Relaxed surfaces of LaPt3 (Pm-3m)

Miller indices refer to the conventional cell with roughly a = 4.2 Å. A slab's termination, or an adsorbate's site, needn't be the most stable one. Unless it was free, the lattice is the bulk crystal's, which may come from another functional.

A (211) slab (14 La and 42 Pt atoms), relaxed in r2SCAN:
56
Lattice="5.9597 0 0 0 14.5981 0 0 0 27.6828" pbc="T T F"
Pt 1.604 0.524 7.866
Pt 4.355 0.524 7.866
La 0 2.796 8.244
La 0 10.073 8.706
Pt 2.98 2.659 8.896
Pt 1.338 12.62 8.853
Pt 4.622 12.62 8.853
Pt 1.465 4.878 9.633
Pt 4.495 4.878 9.633
Pt 2.98 10.938 9.978
Pt 0 7.213 10.141
Pt 0 0.223 10.244
La 2.98 7.252 10.238
La 2.98 14.595 10.403
Pt 1.452 2.476 11.274
Pt 4.507 2.476 11.274
Pt 1.338 9.424 11.296
Pt 4.621 9.424 11.296
La 0 12.181 11.773
La 0 4.903 12.171
Pt 2.98 4.916 12.199
Pt 2.98 12.293 12.287
Pt 1.436 0.014 12.908
Pt 4.523 0.014 12.908
Pt 1.464 7.276 13.074
Pt 4.496 7.276 13.074
Pt 0 2.433 13.841
La 2.98 2.433 13.841
Pt 0 9.732 13.841
La 2.98 9.732 13.841
Pt 1.464 12.188 14.609
Pt 4.496 12.188 14.609
Pt 1.436 4.852 14.775
Pt 4.523 4.852 14.775
Pt 2.98 7.171 15.396
Pt 2.98 14.548 15.484
La 0 14.561 15.512
La 0 7.283 15.91
Pt 1.452 2.39 16.409
Pt 4.507 2.39 16.409
Pt 1.338 10.041 16.387
Pt 4.621 10.041 16.387
La 2.98 4.869 17.28
Pt 0 4.643 17.439
La 2.98 12.212 17.445
Pt 0 12.251 17.542
Pt 2.98 8.526 17.705
Pt 1.465 14.587 18.05
Pt 4.495 14.587 18.05
Pt 2.98 2.207 18.787
Pt 1.338 6.844 18.829
Pt 4.622 6.844 18.829
La 0 9.392 18.977
La 0 2.07 19.439
Pt 1.604 4.342 19.817
Pt 4.355 4.342 19.817
